Relaxed surfaces of LiTi3O4 (C2/m)

Miller indices refer to the conventional cell with roughly a = 9.8 Å, b = 3.0 Å, c = 5.1 Å, beta = 100.5°. A slab's termination, or an adsorbate's site, needn't be the most stable one. Unless it was free, the lattice is the bulk crystal's, which may come from another functional.

A (31-1) slab (6 Li, 24 O and 18 Ti atoms), relaxed in r2SCAN:
48
Lattice="5.8703 0 0 -2.9896 5.9545 0 0 0 25.3201" pbc="T T F"
O 4.404 1.446 7.126
O 1.452 1.38 7.224
O 1.41 4.368 7.247
Li -0.078 2.969 7.257
O -1.603 4.447 7.355
Ti 2.933 2.833 7.51
Ti 2.802 5.914 7.501
Ti -0.039 5.88 7.58
Ti 1.514 1.366 9.335
Ti 4.334 1.389 9.32
Ti 1.412 4.479 9.336
O 0.021 2.863 9.517
O 2.905 2.966 9.543
O 2.898 5.9 9.507
Li -1.502 4.341 9.572
O -0.126 5.781 9.65
O 1.425 1.271 11.48
O 4.334 1.457 11.543
O 1.513 4.481 11.5
Li 2.85 5.922 11.536
O -1.506 4.307 11.619
Ti 0.094 2.895 11.68
Ti 2.804 2.866 11.668
Ti -0.057 5.785 11.767
Ti 1.476 1.59 13.554
Ti 1.324 4.482 13.641
O 2.925 3.07 13.7
Ti -1.384 4.51 13.652
O 2.984 0.151 13.842
Li 4.439 1.454 13.784
O -0.093 2.894 13.819
O -2.915 5.92 13.779
O 1.545 1.596 15.672
O 4.393 1.479 15.812
Li 2.921 3.033 15.75
O -1.487 4.412 15.779
O 1.398 4.51 15.804
Ti 0.074 0.034 16.002
Ti 2.898 0.056 15.988
Ti 0.006 2.899 15.982
Ti 1.46 1.485 17.742
Ti 4.486 1.449 17.821
Ti -1.51 4.529 17.812
O 3.024 2.923 17.967
O 2.956 0.03 18.102
O 0.012 2.998 18.071
Li 1.502 4.397 18.064
O 2.889 5.918 18.194

A (101) slab (10 Li, 40 O and 30 Ti atoms), relaxed in r2SCAN:
80
Lattice="5.8489 0 0 -0.0026 12.0606 0 0 0 23.3743" pbc="T T F"
O 0.064 5.992 7.162
O 2.988 5.992 7.162
O 0.029 0.127 7.318
O 2.953 0.127 7.318
Li 1.423 10.521 7.381
Li 4.348 10.521 7.381
O 0.019 3.057 7.509
O 2.944 3.057 7.509
Ti 1.527 7.416 7.647
Ti 4.451 7.416 7.647
O 0.039 8.87 7.569
O 2.963 8.87 7.569
Ti 1.492 1.499 7.689
Ti 4.417 1.499 7.689
Ti 1.517 4.59 7.692
Ti 4.441 4.59 7.692
Ti 0.004 0.137 9.395
Ti 2.928 0.137 9.395
Ti 2.919 6.033 9.442
Ti 5.843 6.033 9.442
O 1.466 10.661 9.393
O 4.391 10.661 9.393
O 1.467 1.645 9.694
O 4.392 1.645 9.694
Li 0.014 3.081 9.698
Li 2.939 3.081 9.698
O 1.461 4.532 9.699
O 4.385 4.532 9.699
O 1.453 7.566 9.661
O 4.377 7.566 9.661
Ti 2.92 9.145 9.675
Ti 5.844 9.145 9.675
Ti 1.469 10.427 11.514
Ti 4.394 10.427 11.514
O 2.918 5.997 11.591
O 5.843 5.997 11.591
O 0.002 11.97 11.598
O 2.926 11.97 11.598
Ti 1.466 1.462 11.687
Ti 4.39 1.462 11.687
Li 1.465 7.493 11.687
Li 4.389 7.493 11.687
O 0.003 3.015 11.777
O 2.927 3.015 11.777
O 0.011 8.988 11.783
O 2.936 8.988 11.783
Ti 1.46 4.558 11.86
Ti 4.384 4.558 11.86
O 1.465 1.279 13.68
O 4.389 1.279 13.68
Ti 0.01 5.841 13.699
Ti 2.934 5.841 13.699
O 1.477 7.419 13.714
O 4.401 7.419 13.714
O 1.468 10.453 13.675
O 4.393 10.453 13.675
Li 2.915 11.904 13.677
Li 5.84 11.904 13.677
Ti 0.011 8.953 13.932
Ti 2.935 8.953 13.932
Ti 0.004 2.787 13.979
Ti 2.928 2.787 13.979
O 1.463 4.324 13.982
O 4.387 4.324 13.982
Ti 1.44 1.425 15.686
Ti 4.364 1.425 15.686
Ti 1.403 7.569 15.727
Ti 4.327 7.569 15.727
Ti 1.412 10.395 15.683
Ti 4.337 10.395 15.683
O 2.891 6.115 15.806
O 5.815 6.115 15.806
O 2.91 11.929 15.865
O 5.834 11.929 15.865
Li 1.506 4.464 15.993
Li 4.431 4.464 15.993
O 2.903 2.798 16.057
O 5.828 2.798 16.057
O 2.866 8.993 16.212
O 5.79 8.993 16.212

A (001) slab (6 Li, 24 O and 18 Ti atoms), relaxed in r2SCAN:
48
Lattice="5.2295 0 0 -1.641 5.614 0 0 0 29.6958" pbc="T T F"
Li -0.409 2.929 7.486
O 1.007 1.881 8.064
O 0.148 4.571 8.128
Ti 2.5 0.754 8.775
Ti 1.788 3.562 8.833
O 3.61 2.569 8.929
O 2.643 5.378 8.876
Ti -0.088 1.363 9.819
Ti -0.987 4.45 9.804
O 0.767 3.289 10.539
O 1.647 0.481 10.627
Ti 2.635 2.299 10.939
Ti 1.858 5.123 10.974
O 4.309 1.294 11.719
O 3.485 4.047 11.726
Li 0.938 0.283 12.346
Li 0.086 3.091 12.315
O 1.882 2.078 13.02
O 1.061 4.894 13.033
Ti 3.57 1.074 13.71
Ti 2.761 3.839 13.717
O 0.089 0.039 14.008
O -0.637 2.872 14.092
Ti 0.869 1.713 14.878
Ti 0.01 4.662 14.866
O 1.707 3.57 15.538
O 2.575 0.747 15.588
Ti 3.546 2.571 15.952
Ti 2.782 5.389 15.965
O 0 1.552 16.733
O -0.815 4.331 16.731
Li 1.837 0.54 17.358
Li 1.008 3.353 17.377
O 2.79 2.365 17.966
O 1.973 5.138 17.973
Ti 4.427 1.304 18.729
Ti 3.646 4.121 18.752
O 1.049 0.324 19.072
O 0.291 3.137 19.168
Ti 2.035 1.971 19.895
Ti 1.14 5.058 19.88
O 3.635 1.044 20.823
O 2.671 3.855 20.768
Ti 0.192 0.057 20.924
Ti -0.738 2.86 20.868
O 0.901 1.852 21.575
O 0.043 4.543 21.635
Li 1.46 3.495 22.212
